Relaxed crystal structures

LiPr4IrO8 (Cmmm), relaxed in r2SCAN:
{"group": "Cmmm", "cell": {"a": 5.707, "b": 12.436, "c": 5.648}, "sites": [["Li", "2a", 0, 0, 0], ["Pr", "4i", 0, 0.3507, 0], ["Pr", "4j", 0, 0.1517, 0.5], ["Ir", "2c", 0.5, 0, 0.5], ["O", "8m", 0.25, 0.25, 0.2472], ["O", "8o", 0.2522, 0, 0.2581]]}

BiCoTeO6 (P-31c), relaxed in r2SCAN:
{"group": "P-31c", "cell": {"a": 5.054, "c": 10.077}, "sites": [["Bi", "2b", 0, 0, 0], ["Co", "2c", "1/3", "2/3", 0.25], ["Te", "2d", "2/3", "1/3", 0.25], ["O", "12i", 0.0034, 0.3735, 0.1443]]}

Ba2Cr2Ti4O13 (C2/m), relaxed in r2SCAN:
{"group": "C2/m", "cell": {"a": 14.898, "b": 3.908, "c": 9.123, "beta": 98.13}, "sites": [["Ba", "4i", 0.4473, 0, 0.2278], ["Cr", "4i", 0.2444, 0, 0.7594], ["Ti", "4i", 0.1248, 0, 0.0873], ["Ti", "4i", 0.1664, 0, 0.4368], ["O", "2a", 0, 0, 0], ["O", "4i", 0.0683, 0, 0.3024], ["O", "4i", 0.1302, 0, 0.6184], ["O", "4i", 0.1709, 0, 0.9177], ["O", "4i", 0.2387, 0, 0.2439], ["O", "4i", 0.3013, 0, 0.5715], ["O", "4i", 0.3673, 0, 0.8842]]}

MnI2·2H2O (C2/m), relaxed in r2SCAN:
{"group": "C2/m", "cell": {"a": 8.468, "b": 9.357, "c": 4.201, "beta": 101.29}, "sites": [["Mn", "2a", 0, 0, 0], ["O", "4g", 0, 0.2255, 0], ["H", "8j", 0.0764, 0.2873, 0.1394], ["I", "4i", 0.248, 0, 0.583]]}

Rb2CrO3 (C2/c), relaxed in r2SCAN:
{"group": "C2/c", "cell": {"a": 10.314, "b": 7.322, "c": 5.426, "beta": 95.52}, "sites": [["Rb", "8f", 0.1618, 0.1453, 0.225], ["Cr", "4e", 0, 0.5732, 0.25], ["O", "4e", 0, 0.8115, 0.25], ["O", "8f", 0.1156, 0.4651, 0.4748]]}

Rb2CrO3 (Cmce), relaxed in r2SCAN:
{"group": "Cmce", "cell": {"a": 5.812, "b": 11.855, "c": 13.204}, "sites": [["Rb", "8f", 0, 0.9399, 0.1375], ["Rb", "8f", 0, 0.1319, 0.424], ["Cr", "8f", 0, 0.2558, 0.1704], ["O", "8f", 0, 0.3969, 0.1391], ["O", "8f", 0, 0.1702, 0.0655], ["O", "8e", 0.25, 0.225, 0.25]]}

GaCrTeO6 (P42nm), relaxed in r2SCAN:
{"group": "P4_2nm", "cell": {"a": 4.554, "c": 9.013}, "sites": [["Ga", "2a", 0, 0, 0], ["Cr", "2a", 0, 0, 0.331], ["Te", "2a", 0, 0, 0.6659], ["O", "4c", 0.1928, 0.1928, 0.8286], ["O", "4c", 0.1925, 0.1925, 0.5026], ["O", "4c", 0.1994, 0.1994, 0.1648]]}
